Relaxed surfaces of LaIn2Cu2 (P4/nmm)

Miller indices refer to the conventional cell with roughly a = 4.4 Å, c = 10.8 Å. A slab's termination, or an adsorbate's site, needn't be the most stable one. Unless it was free, the lattice is the bulk crystal's, which may come from another functional.

A (112) slab (16 Cu, 16 In and 8 La atoms), relaxed in r2SCAN+rVV10 with the first 20 atoms held:
40
Lattice="6.3483 0 0 0 12.3041 0 0 0 25.1789" pbc="T T F"
In 3.174 3.168 10.539
Cu 3.174 9.432 10.607
Cu 1.587 1.239 11.23
Cu 4.761 1.239 11.23
La 0 4.218 11.172
In 1.587 7.391 11.23
In 4.761 7.391 11.23
La 0 10.564 11.288
Cu 3.174 5.35 11.853
In 3.174 11.614 11.921
In 0 1.53 13.258
Cu 0 7.794 13.326
La 3.174 2.581 13.891
In 1.587 5.753 13.949
In 4.761 5.753 13.949
Cu 1.587 11.905 13.949
Cu 4.761 11.905 13.949
La 3.174 8.926 14.007
Cu 0 3.712 14.572
In 0 9.976 14.64
In 0 4.686 7.818
Cu 1.918 3.049 8.324
Cu 4.43 3.049 8.324
Cu 0 11.14 8.43
La 3.174 5.945 8.543
In 1.6 9.044 8.473
In 4.748 9.044 8.473
La 3.174 0.038 8.703
In 0 1.329 9.065
Cu 0 6.966 9.087
Cu 3.174 6.178 16.092
In 3.174 11.816 16.113
La 0 0.802 16.476
La 0 7.199 16.636
Cu 3.174 2.004 16.749
In 1.574 4.1 16.706
In 4.775 4.1 16.706
Cu 1.256 10.095 16.855
Cu 5.092 10.095 16.855
In 3.174 8.458 17.361

A (001) slab (8 Cu, 8 In and 4 La atoms), relaxed in r2SCAN+rVV10 with the first 10 atoms held:
20
Lattice="4.4889 0 0 0 4.4889 0 0 0 35.3987" pbc="T T F"
La 1.122 1.122 12.864
Cu 3.367 3.367 14.186
In 3.367 1.122 15.612
In 1.122 3.367 15.612
Cu 1.122 1.122 17.039
La 3.367 3.367 18.36
In 1.122 1.122 19.586
Cu 3.367 1.122 20.882
Cu 1.122 3.367 20.882
In 3.367 3.367 22.178
La 3.367 3.367 8.2
In 1.122 1.122 8.94
Cu 3.367 1.122 10.329
Cu 1.122 3.367 10.329
In 3.367 3.367 11.679
La 1.122 1.122 23.37
Cu 3.367 3.367 24.724
In 3.367 1.122 26.167
In 1.122 3.367 26.167
Cu 1.122 1.122 27.456

A (111) slab (32 Cu, 32 In and 16 La atoms), relaxed in r2SCAN+rVV10 with the first 28 atoms held:
80
Lattice="6.3483 0 0 0 22.0149 0 0 0 27.7972" pbc="T T F"
In 3.174 1.517 12.005
In 0 12.525 12.005
In 1.587 8.262 12.379
In 4.761 8.262 12.379
In 1.587 19.269 12.379
In 4.761 19.269 12.379
In 0 3.999 12.753
In 3.174 15.006 12.753
La 3.174 5.173 13.106
La 0 16.18 13.106
Cu 0 6.438 13.487
Cu 3.174 17.445 13.487
Cu 1.587 2.3 13.899
Cu 4.761 2.3 13.899
Cu 1.587 13.308 13.899
Cu 4.761 13.308 13.899
Cu 3.174 9.17 14.31
Cu 0 20.177 14.31
La 0 10.435 14.691
La 3.174 21.442 14.691
In 0 0.602 15.045
In 3.174 11.609 15.045
In 1.587 7.346 15.418
In 4.761 7.346 15.418
In 1.587 18.354 15.418
In 4.761 18.354 15.418
In 3.174 3.083 15.792
In 0 14.091 15.792
Cu 1.963 3.721 8.14
Cu 4.385 3.721 8.14
Cu 3.174 11.161 8.648
In 3.174 13.726 8.621
La 3.174 0.993 8.723
In 0 2.237 8.686
La 0 12.307 8.743
Cu 0 21.739 8.691
In 1.513 9.221 9.296
In 4.835 9.221 9.296
In 1.657 19.906 9.37
In 4.692 19.906 9.37
In 0 15.62 9.693
In 3.174 5.045 9.927
La 0 6.121 10.123
La 3.174 16.958 10.151
Cu 3.174 7.51 10.411
Cu 0 18.1 10.474
Cu 1.455 3.169 10.734
Cu 4.894 3.169 10.734
Cu 1.78 14.063 10.808
Cu 4.569 14.063 10.808
Cu 3.174 21.087 11.345
Cu 0 10.084 11.383
La 0 0.357 11.614
La 3.174 11.309 11.628
La 0 4.299 16.17
La 3.174 15.251 16.184
Cu 3.174 5.524 16.414
Cu 0 16.536 16.452
Cu 1.395 1.545 16.99
Cu 4.954 1.545 16.99
Cu 1.719 12.439 17.063
Cu 4.629 12.439 17.063
Cu 3.174 19.523 17.323
Cu 0 8.098 17.386
La 0 20.665 17.646
La 3.174 9.487 17.674
In 0 10.563 17.87
In 3.174 22.002 18.105
In 1.517 17.716 18.427
In 4.831 17.716 18.427
In 1.661 6.387 18.502
In 4.687 6.387 18.502
La 3.174 3.301 19.054
Cu 0 4.447 19.149
In 3.174 13.371 19.111
La 0 14.614 19.074
Cu 3.174 15.884 19.106
In 0 1.882 19.176
Cu 1.211 11.887 19.657
Cu 5.137 11.887 19.657

A (100) slab (12 Cu, 12 In and 6 La atoms), relaxed in r2SCAN+rVV10 with the first 10 atoms held:
30
Lattice="4.4889 0 0 0 10.5399 0 0 0 26.8623" pbc="T T F"
In 1.122 0 12.309
La 3.367 2.748 12.309
Cu 1.122 5.27 12.309
In 3.367 6.566 12.309
Cu 3.367 9.113 12.309
In 3.367 0 14.553
Cu 1.122 1.427 14.553
In 1.122 3.974 14.553
Cu 3.367 5.27 14.553
La 1.122 7.792 14.553
In 3.367 6.427 7.588
In 1.122 0.008 7.739
La 3.367 2.781 7.93
Cu 1.122 5.192 7.939
Cu 3.367 9.017 8.006
Cu 1.122 1.415 10.024
Cu 3.367 5.263 10.023
La 1.122 7.768 9.976
In 3.367 0.036 10.091
In 1.122 3.934 10.135
In 3.367 6.606 16.727
Cu 1.122 5.277 16.839
Cu 3.367 9.125 16.838
In 1.122 10.504 16.771
La 3.367 2.772 16.886
Cu 1.122 1.523 18.857
Cu 3.367 5.348 18.924
La 1.122 7.759 18.932
In 3.367 10.532 19.123
In 1.122 4.113 19.274

A (103) slab (16 Cu, 16 In and 8 La atoms), relaxed in r2SCAN+rVV10 with the first 20 atoms held:
40
Lattice="4.4889 0 0 0 17.1009 0 0 0 25.3233" pbc="T T F"
Cu 3.367 2.364 10.587
In 1.122 10.915 10.587
Cu 1.122 8.268 10.847
In 3.367 16.899 10.95
La 3.367 5.686 11.19
La 1.122 14.376 11.367
In 1.122 3.163 11.607
Cu 3.367 11.794 11.71
Cu 1.122 0.597 11.97
In 3.367 9.147 11.97
In 1.122 7.38 13.353
Cu 3.367 15.93 13.353
Cu 1.122 4.733 13.613
In 3.367 13.364 13.716
La 3.367 2.151 13.956
La 1.122 10.841 14.134
In 1.122 16.729 14.374
Cu 3.367 8.259 14.477
In 3.367 5.612 14.737
Cu 1.122 14.163 14.737
In 1.122 14.574 7.856
In 3.367 3.247 8.158
Cu 1.122 11.867 8.216
Cu 3.367 5.776 8.276
In 1.122 6.919 8.64
La 3.367 9.376 8.586
La 1.122 0.833 8.759
Cu 3.367 15.431 8.853
Cu 1.122 4.337 9.097
In 3.367 12.789 9.078
In 1.122 3.738 16.246
Cu 3.367 12.191 16.227
Cu 1.122 1.096 16.47
La 3.367 15.694 16.564
La 1.122 7.151 16.737
In 3.367 9.608 16.683
Cu 1.122 10.751 17.048
Cu 3.367 4.66 17.107
In 1.122 13.28 17.165
In 3.367 1.953 17.468

A (104) slab (20 Cu, 20 In and 10 La atoms), relaxed in r2SCAN+rVV10 with the first 16 atoms held:
50
Lattice="4.4889 0 0 0 20.8205 0 0 0 27.0961" pbc="T T F"
In 3.367 4.368 12.365
In 3.367 12.186 12.383
Cu 3.367 14.778 12.365
Cu 3.367 7.026 12.459
La 1.122 9.63 12.462
La 3.367 17.99 13.404
Cu 1.122 20.595 13.407
In 1.122 2.432 13.501
Cu 1.122 12.842 13.501
In 1.122 15.434 13.482
In 3.367 0.497 14.637
Cu 3.367 10.907 14.637
Cu 3.367 3.154 14.731
La 1.122 5.759 14.734
In 3.367 8.315 14.656
La 3.367 14.119 15.676
In 3.367 19.862 8.202
Cu 3.367 1.578 8.346
La 1.122 17.525 8.334
In 1.122 2.752 8.715
Cu 1.122 0.186 8.908
In 1.122 10.226 9.005
La 3.367 5.103 9.053
Cu 1.122 7.51 9.065
In 3.367 15.738 9.941
In 3.367 8.355 10.001
Cu 3.367 10.983 10.122
La 1.122 13.409 10.324
Cu 3.367 18.277 10.353
Cu 1.122 3.651 11.146
In 1.122 19.405 11.121
La 3.367 1.111 11.205
Cu 1.122 16.691 11.157
In 1.122 6.301 11.327
Cu 1.122 9.21 15.569
Cu 1.122 16.696 15.699
In 1.122 11.723 15.791
In 1.122 19.33 15.859
La 1.122 1.762 16.844
Cu 3.367 20.173 16.92
Cu 3.367 6.748 16.96
In 3.367 17.517 16.982
In 3.367 4.164 17.119
Cu 1.122 5.295 17.588
In 1.122 7.828 17.789
La 3.367 10.271 17.754
In 1.122 15.403 18.046
Cu 1.122 12.733 18.13
Cu 3.367 15.967 19.07
In 3.367 13.345 19.215

A (113) slab (20 Cu, 20 In and 10 La atoms), relaxed in r2SCAN+rVV10 with the first 20 atoms held:
50
Lattice="6.3483 0 0 3.1741 14.2044 0 0 0 27.212" pbc="T T F"
Cu 3.174 7.815 11.441
In 1.587 5.693 11.662
In 4.761 5.693 11.662
Cu 3.174 3.57 11.883
La 6.348 8.796 12.326
In 3.174 13.757 12.531
Cu 4.761 11.731 12.839
Cu 7.935 11.731 12.839
In 3.174 9.706 13.148
La 3.174 0.462 13.353
Cu 6.348 5.687 13.796
In 1.587 3.565 14.017
In 4.761 3.565 14.017
Cu 6.348 1.442 14.238
La 3.174 6.668 14.681
In 6.348 11.629 14.886
Cu 4.761 9.603 15.195
Cu 7.935 9.603 15.195
In 6.348 7.578 15.504
La 3.174 12.539 15.708
In 6.349 3.854 7.851
In 3.17 13.619 8.032
Cu 1.248 1.684 8.473
Cu 5.097 1.687 8.472
La 3.175 4.736 8.837
In 4.714 7.841 9.248
In 7.982 7.84 9.248
Cu 6.348 5.76 9.512
Cu 6.348 9.856 9.605
La 3.175 10.928 10.095
In 3.173 1.607 10.175
Cu 4.484 13.981 10.296
Cu 8.211 13.981 10.297
In 6.348 12.164 10.728
La 6.348 2.676 11.094
Cu 3.175 3.63 16.216
In 1.579 1.434 16.326
In 4.77 1.433 16.325
Cu 6.348 13.565 16.533
La 6.347 4.438 17.003
In 3.174 9.055 17.286
Cu 5.083 7.222 17.699
Cu 7.614 7.221 17.699
La 6.349 10.276 17.89
In 3.175 5.511 18.068
Cu 6.348 1.332 18.448
Cu 3.174 11.374 18.414
In 4.797 13.418 18.762
In 7.899 13.419 18.762
La 3.174 2.232 19.051
